Relaxed crystal structures

V2F7 (Imma), relaxed in r2SCAN:
{"group": "Imma", "cell": {"a": 7.273, "b": 10.748, "c": 6.555}, "sites": [["V", "4a", 0, 0, 0], ["V", "4c", 0.25, 0.25, 0.25], ["F", "4e", 0, 0.25, 0.3507], ["F", "8h", 0, 0.0413, 0.7439], ["F", "16j", 0.1852, 0.123, 0.0544]]}

CoO (F-43m), relaxed in HSE06:
{"group": "F-43m", "cell": {"a": 4.558}, "sites": [["Co", "4a", 0, 0, 0], ["O", "4c", 0.25, 0.25, 0.25]]}
